Relaxed structures from a DFT study of these cases:
- the reaction Ti(acac)* + Hacac(g) → Ti(acac)2* + H* (on O) at a top Ti atom (originally bonded to 5 O) on bare anatase TiO2(101)
- a top Ti atom (originally bonded to 5 O) carrying 1 acac (the surface has 1 H on its O atoms) on bare anatase TiO2(101)
- a top Ti atom (originally bonded to 5 O) carrying 2 acac (the surface has 2 H on its O atoms) on bare anatase TiO2(101)

They can include metastable forms and reference structures, such as a clean host or a free molecule. Learned potentials proposed many of the starting structures, and made any amorphous part.

A slab (C10H16O132Ti64), relaxed in r2SCAN+rVV10 with the first 48 atoms held:
222
Lattice="12.7285 0 0 -3.7716 12.1569 0 0 0 32.5" pbc="T T F"
O 11.499 0.903 6
O 6.255 2.423 6
O 1.01 3.942 6
O 8.494 5.462 6
O 3.249 6.982 6
O -1.995 8.501 6
O 5.488 10.021 6
O 0.244 11.54 6
O 8.688 0.63 6.66
O 3.443 2.15 6.66
O 10.927 3.67 6.66
O 5.682 5.189 6.66
O 0.438 6.709 6.66
O 7.922 8.229 6.66
O 2.677 9.748 6.66
O -2.568 11.268 6.66
Ti 2.732 0.33 6.878
Ti 10.216 1.849 6.878
Ti 4.971 3.369 6.878
Ti -0.273 4.889 6.878
Ti 7.211 6.408 6.878
Ti 1.966 7.928 6.878
Ti 9.45 9.448 6.878
Ti 4.205 10.967 6.878
Ti 12.449 0.203 7.408
O 1.151 1.494 7.402
Ti 7.205 1.722 7.408
O 8.635 3.014 7.402
Ti 1.96 3.242 7.408
O 3.39 4.533 7.402
Ti 9.444 4.762 7.408
O -1.854 6.053 7.402
Ti 4.199 6.281 7.408
O 5.63 7.573 7.402
Ti -1.045 7.801 7.408
O 0.385 9.092 7.402
Ti 6.439 9.32 7.408
O 7.869 10.612 7.402
Ti 1.194 10.84 7.408
O 2.624 12.132 7.402
O 10.98 1.286 8.378
O 5.735 2.806 8.378
O 0.491 4.326 8.378
O 7.974 5.845 8.378
O 2.73 7.365 8.378
O -2.515 8.884 8.378
O 4.969 10.404 8.378
O -0.276 11.924 8.378
O 2.303 2.99 9.441
O 7.549 1.468 9.45
O 9.788 4.511 9.453
O 4.542 6.032 9.451
O -0.704 7.542 9.46
O 6.785 9.069 9.452
O 1.539 10.586 9.452
O -3.705 12.105 9.455
Ti 11.398 0.976 10.315
Ti 6.149 2.508 10.321
Ti 0.886 4.024 10.319
Ti 8.384 5.55 10.324
Ti 3.131 7.065 10.32
Ti -2.11 8.585 10.318
Ti 5.381 10.108 10.323
Ti 0.128 11.626 10.311
O 4.703 1.223 10.376
O -0.547 2.742 10.383
O 6.937 4.27 10.379
O 1.688 5.783 10.383
O 9.181 7.305 10.386
O 3.929 8.825 10.377
O -1.307 10.339 10.381
O 6.174 11.862 10.383
O 2.377 0.592 10.92
O 9.857 2.114 10.921
O 4.613 3.635 10.923
O -0.631 5.147 10.943
O 6.854 6.676 10.935
O 1.604 8.189 10.933
O 9.095 9.711 10.931
O 3.849 11.231 10.943
Ti 8.434 0.824 10.998
Ti 3.191 2.342 10.97
Ti 10.66 3.852 10.996
Ti 5.426 5.381 10.989
Ti 0.182 6.892 11.002
Ti 7.662 8.422 11
Ti 2.43 9.932 10.99
Ti -2.814 11.451 11.02
O 12.243 0.354 11.848
O 7.001 1.888 11.843
O 1.753 3.391 11.834
O 9.234 4.924 11.848
O 3.98 6.441 11.846
O 6.226 9.474 11.844
O 0.98 10.998 11.847
O -1.249 7.968 11.857
O 3.523 2.083 12.934
O 8.779 0.594 12.96
O 10.982 3.598 12.963
O 5.753 5.136 12.952
O 0.51 6.647 12.98
O 8.005 8.188 12.969
O 2.739 9.67 12.958
O -2.471 11.202 12.97
Ti 12.606 0.09 13.795
Ti 7.351 1.63 13.815
Ti 2.07 3.123 13.787
Ti 9.579 4.684 13.818
Ti 4.307 6.171 13.806
Ti -0.927 7.725 13.791
Ti 6.591 9.245 13.82
Ti 1.314 10.762 13.765
O 5.911 0.34 13.85
O 0.657 1.849 13.865
O 8.149 3.386 13.886
O 2.883 4.887 13.867
O 10.385 6.43 13.877
O 5.129 7.934 13.879
O -0.087 9.451 13.899
O 7.393 10.975 13.884
O 11.067 1.221 14.425
O 5.819 2.752 14.394
O 0.558 4.246 14.372
O 8.052 5.797 14.406
O -2.423 8.832 14.432
O 5.054 10.358 14.362
O -0.177 11.863 14.424
Ti 4.389 1.473 14.451
Ti -0.884 2.97 14.49
Ti 6.622 4.503 14.474
Ti 1.376 5.985 14.499
O 2.808 7.282 14.468
Ti 8.849 7.552 14.518
Ti 3.661 9.033 14.459
Ti 5.857 12.106 14.503
Ti -1.604 10.572 14.575
O 2.969 2.487 15.324
O 5.176 5.535 15.338
O -3.021 11.644 15.344
O 8.201 0.979 15.354
O 10.471 4.06 15.361
O -0.031 7.078 15.38
O 7.425 8.598 15.365
O 2.224 10.147 15.354
O 4.808 1.193 16.406
O -0.481 2.686 16.433
O 6.986 4.224 16.404
O 1.632 5.562 16.444
O 9.257 7.238 16.408
O 4.006 8.875 16.408
O 6.233 11.798 16.434
O -1.215 10.289 16.486
H 4.619 8.253 16.828
Ti 2.512 9.899 17.218
O 1.863 0.981 17.321
Ti 3.304 2.193 17.347
Ti 0.266 6.884 17.296
O 6.416 6.994 17.309
O 8.633 10.11 17.303
Ti -2.685 11.342 17.347
Ti 8.604 0.751 17.42
O 9.348 2.514 17.376
Ti 10.788 3.787 17.412
O 4.028 3.984 17.359
Ti 5.543 5.438 17.352
O 1.146 8.595 17.372
O -1.086 5.527 17.499
Ti 7.662 8.382 17.461
O 3.39 11.589 17.47
Ti 5.585 0.63 17.904
Ti 0.261 2.077 17.932
Ti 7.738 3.685 17.908
Ti 2.501 4.971 17.902
Ti 9.989 6.709 17.903
Ti 7.057 11.233 17.938
O -1.191 7.922 18.049
O 9.293 4.881 18.137
O 3.93 6.368 18.056
Ti -0.435 9.769 18.14
O 1.086 10.979 18.085
O 12.353 0.297 18.206
O 7.077 1.847 18.162
O 1.79 3.263 18.251
O 6.452 9.52 18.296
O 9.549 0.101 18.816
O 4.256 1.516 18.785
O 11.713 3.05 18.815
O 6.453 4.633 18.778
O 1.475 6.389 18.798
O 8.739 7.659 18.826
O -1.771 10.777 18.833
O 3.383 9.068 18.899
H 4.326 9.323 18.939
Ti 3.077 7.242 19.517
O 0.061 9.174 20.047
O 3.181 5.251 20.233
O 4.788 7.386 20.448
H -2.613 8.789 20.435
H 3.996 2.655 20.542
H 7.456 7.221 20.707
C 3.995 4.703 21.061
O 2.126 7.723 21.096
C -0.576 8.803 21.071
C 5.498 6.636 21.204
H -2.102 10.281 21.171
C -2.009 9.198 21.251
C 3.723 3.28 21.4
H 2.653 3.136 21.564
C 5.096 5.364 21.606
C 6.818 7.198 21.599
H 6.697 8.232 21.926
C 1.29 7.464 22.034
C 0.016 7.998 22.076
H -2.403 8.851 22.204
H 4.29 2.954 22.269
H 5.747 4.807 22.264
H 7.301 6.606 22.373
H 1.835 5.523 22.668
H -0.6 7.735 22.924
C 1.763 6.525 23.1
H 2.766 6.807 23.423
H 1.086 6.495 23.951
